Relaxed surfaces of KRbZn3Te4 (Ima2)

Miller indices refer to the conventional cell with roughly a = 14.9 Å, b = 12.2 Å, c = 6.2 Å. A slab's termination, or an adsorbate's site, needn't be the most stable one. Unless it was free, the lattice is the bulk crystal's, which may come from another functional.

A (100) slab (4 K, 4 Rb, 16 Te and 12 Zn atoms), relaxed in r2SCAN+rVV10:
36
Lattice="6.2487 0 0 0 12.2886 0 0 0 30.6861" pbc="T T F"
Rb 4.848 4.718 8.435
K 4.526 10.857 8.766
Te 4.846 1.632 10.074
Te 1.707 4.577 10.06
Te 4.538 7.767 10.093
Te 1.42 10.722 10.08
Zn 3.107 2.834 11.606
Zn 3.096 6.162 11.643
Zn 0.023 8.974 11.632
Zn 0.05 0.056 11.651
Zn 0.057 3.29 11.659
Zn 3.057 9.401 11.684
Te 4.575 4.559 13.181
Te 1.648 7.688 13.248
Te 4.792 10.734 13.158
Te 1.472 1.601 13.26
K 4.597 1.56 15.313
Rb 4.773 7.671 15.337
Rb 1.649 10.762 15.349
K 1.473 4.584 15.373
Te 4.596 4.543 17.427
Te 4.772 10.744 17.439
Te 1.45 1.585 17.505
Te 1.668 7.698 17.528
Zn 3.181 2.854 19.027
Zn 3.175 6.089 19.036
Zn 6.182 9.032 19.003
Zn 6.22 12.27 19.043
Zn 6.231 3.31 19.08
Zn 3.147 9.458 19.055
Te 4.831 1.568 20.626
Te 1.722 4.513 20.612
Te 4.544 7.71 20.606
Te 1.414 10.666 20.594
K 1.402 7.575 21.921
Rb 1.724 1.427 22.251

A (100) slab (4 K, 4 Rb, 16 Te and 12 Zn atoms), relaxed in r2SCAN+rVV10 with the first 14 atoms held:
36
Lattice="6.2487 0 0 0 12.2886 0 0 0 28.5653" pbc="T T F"
Zn 0.01 0 11.647
Zn 3.134 6.144 11.647
Zn 6.248 8.997 11.642
Zn 3.123 9.436 11.642
Zn 3.123 2.853 11.651
Zn 6.248 3.292 11.651
Te 4.799 1.564 13.21
Te 1.675 4.58 13.21
Te 4.569 7.734 13.222
Te 1.444 10.698 13.222
Rb 1.664 1.521 15.343
Rb 4.789 4.624 15.343
K 1.463 7.701 15.343
K 4.587 10.732 15.343
Rb 4.77 7.653 8.163
Rb 1.646 10.78 8.163
K 4.608 1.523 8.525
K 1.484 4.621 8.525
Te 1.477 1.558 9.997
Te 4.602 4.586 9.997
Te 1.659 7.711 9.996
Te 4.783 10.722 9.996
Te 4.778 1.527 17.179
Te 1.654 4.617 17.179
Te 4.618 7.736 17.168
Te 1.494 10.696 17.168
Zn 3.145 6.167 18.793
Zn 0.021 12.266 18.793
Zn 3.19 2.804 18.887
Zn 0.065 3.34 18.887
Zn 6.223 8.947 18.91
Zn 3.098 9.485 18.91
Te 1.415 1.584 20.317
Te 4.54 4.56 20.317
Te 1.744 7.733 20.349
Te 4.868 10.7 20.349

A (321) slab (8 K, 8 Rb, 32 Te and 24 Zn atoms), relaxed in r2SCAN+rVV10 with the first 36 atoms held:
72
Lattice="10.108 0 0 -3.6068 17.1518 0 0 0 27.5945" pbc="T T F"
Zn -0.073 6.895 11.224
Zn -0.835 11.063 11.344
Zn -1.603 15.214 11.453
Te 2.564 7.284 11.839
Te 1.728 11.508 11.897
Te 3.578 3.129 12.012
Te 0.839 16.026 11.982
K 5.107 10.085 12.095
K 4.23 14.349 12.117
Rb 6.994 1.647 12.22
Rb 6.074 5.954 12.203
Te -2.51 12.895 12.295
Te -0.611 4.489 12.422
Te -3.346 17.12 12.353
Te -1.479 8.744 12.452
Zn 2.703 0.8 12.856
Zn 1.934 4.967 12.981
Zn 1.16 9.116 13.096
Zn 1.859 11.854 14.499
Zn 1.097 16.022 14.619
Zn 3.935 3.021 14.727
Te 4.495 12.243 15.113
Te 3.659 16.467 15.171
Te 6.377 3.833 15.256
Te 5.509 8.088 15.286
K -0.34 2.156 15.391
K -3.069 15.044 15.369
Rb -1.182 6.607 15.494
Rb -2.103 10.913 15.478
Te 3.028 0.703 15.57
Te 2.192 4.927 15.627
Te 1.32 9.448 15.696
Te 0.453 13.703 15.726
Zn 4.634 5.759 16.13
Zn 3.866 9.926 16.256
Zn 3.091 14.076 16.37
Zn 8.224 1.855 8.51
Te 0.678 2.286 8.467
Zn 7.444 6.224 8.544
Te -0.133 6.549 8.602
Te 5.519 7.825 8.744
Zn 6.514 10.17 8.676
Te -1.142 11.012 8.691
Te -1.887 15.297 8.762
Rb 1.445 13.771 8.945
Rb 4.13 0.925 9.005
Te 6.64 3.803 9.029
K 3.124 5.111 9.032
K 2.183 9.442 9.012
Te 4.834 12.086 8.999
Te 3.967 16.631 9.028
Zn 7.238 12.987 9.533
Zn 6.515 17.069 9.684
Zn -0.486 4.168 9.823
Zn 3.534 16.802 17.771
Zn 6.641 3.889 17.916
Zn 5.898 7.938 18.059
K 2.543 2.909 18.425
Te 10.088 0.005 18.483
Te -0.885 4.29 18.524
K 1.693 7.174 18.47
Te -1.812 8.768 18.698
Rb 0.825 11.479 18.736
Rb -0.129 15.876 18.69
Te 4.89 5.63 18.823
Te -2.52 13.082 18.779
Te 4.18 9.907 18.904
Zn 6.647 10.716 18.951
Te 3.183 14.417 18.993
Zn 5.708 14.727 18.99
Te 5.951 1.531 19.126
Zn 8.513 1.944 19.073

A (010) slab (4 K, 4 Rb, 16 Te and 12 Zn atoms), relaxed in r2SCAN+rVV10:
36
Lattice="6.2487 0 0 0 14.7861 0 0 0 27.7497" pbc="T T F"
Rb 4.684 11.09 9.038
K 1.56 3.697 9.219
Te 4.686 1.638 9.303
Te 4.686 5.755 9.303
Te 1.561 9.055 9.383
Te 1.561 13.124 9.383
Zn 3.132 0.005 10.518
Zn 3.132 7.388 10.518
Zn 6.229 7.398 10.517
Zn 6.229 14.782 10.517
Rb 4.685 3.697 12.309
K 1.569 11.09 12.286
Te 1.562 1.535 12.355
Te 1.562 5.858 12.355
Te 4.687 8.958 12.367
Te 4.687 13.222 12.367
Zn 0.001 7.411 13.875
Zn 3.126 7.411 13.875
Zn 0.001 14.768 13.875
Zn 3.126 14.768 13.875
Te 4.687 1.535 15.395
Rb 1.561 3.697 15.441
Te 4.687 5.858 15.395
Te 1.563 8.958 15.383
Te 1.563 13.222 15.383
K 4.693 11.09 15.464
Zn 0.008 0.005 17.232
Zn 0.008 7.388 17.232
Zn 3.104 7.398 17.233
Zn 3.104 14.782 17.233
Te 1.561 1.638 18.447
Te 1.561 5.755 18.447
Te 4.685 9.055 18.367
Te 4.685 13.124 18.367
K 4.684 3.697 18.531
Rb 1.559 11.09 18.712

A (211) slab (6 K, 6 Rb, 24 Te and 18 Zn atoms), relaxed in r2SCAN+rVV10 with the first 20 atoms held:
54
Lattice="10.108 0 0 4.5697 12.6247 0 0 0 29.2461" pbc="T T F"
Zn 0.003 0.006 12.399
Zn 7.342 6.318 12.399
Te 6.698 3.791 12.867
K 3.176 5.179 12.87
Te 9.904 6.605 13.048
Zn 9.336 3.984 13.585
Zn 6.573 10.299 13.58
Te 5.666 7.841 13.793
K 12.407 9.291 13.997
Te 9.015 10.946 14.301
Te 4.83 11.906 14.944
Rb 6.994 0.938 15.251
Te 3.578 2.423 15.434
Zn 7.272 12.579 15.645
Zn 10.035 6.264 15.651
Te 9.497 3.63 16.183
Te 2.564 6.48 16.345
Rb 6.074 5.101 16.352
Zn 1.934 3.946 16.847
Zn 9.273 10.259 16.847
Te 9.48 12.438 8.13
Zn 5.444 2.33 8.391
K 1.446 1.05 8.646
Te 8.063 2.604 8.565
Te 3.594 3.898 9.061
Zn 7.106 0.257 9.311
Zn 4.561 6.191 9.575
K 10.346 5.338 9.715
Te 7.017 6.984 9.829
Te 12.97 7.953 10.376
Rb 9.562 9.651 10.66
Te 6.204 11.092 11.007
Zn 8.142 2.355 11.21
Zn 5.259 8.634 11.159
Te 12.137 12.276 11.751
Rb 4.118 1.165 11.918
Te 10.756 2.536 11.92
Te 8.625 7.727 17.322
K 5.177 9.112 17.28
Te 11.838 10.58 17.449
Zn 11.231 7.896 18.023
Zn 4.017 1.608 18.061
Te 7.608 11.785 18.209
K 9.871 0.557 18.475
Te 6.396 2.204 18.951
Te 2.265 3.238 19.401
Zn 4.726 4.022 19.695
Rb 9.022 4.834 19.659
Zn 12.279 10.018 19.895
Te 5.662 6.352 20.136
Te 11.36 7.671 20.674
Rb 7.897 9.256 20.748
Zn 3.862 7.974 20.789
Te 4.38 10.502 21.023
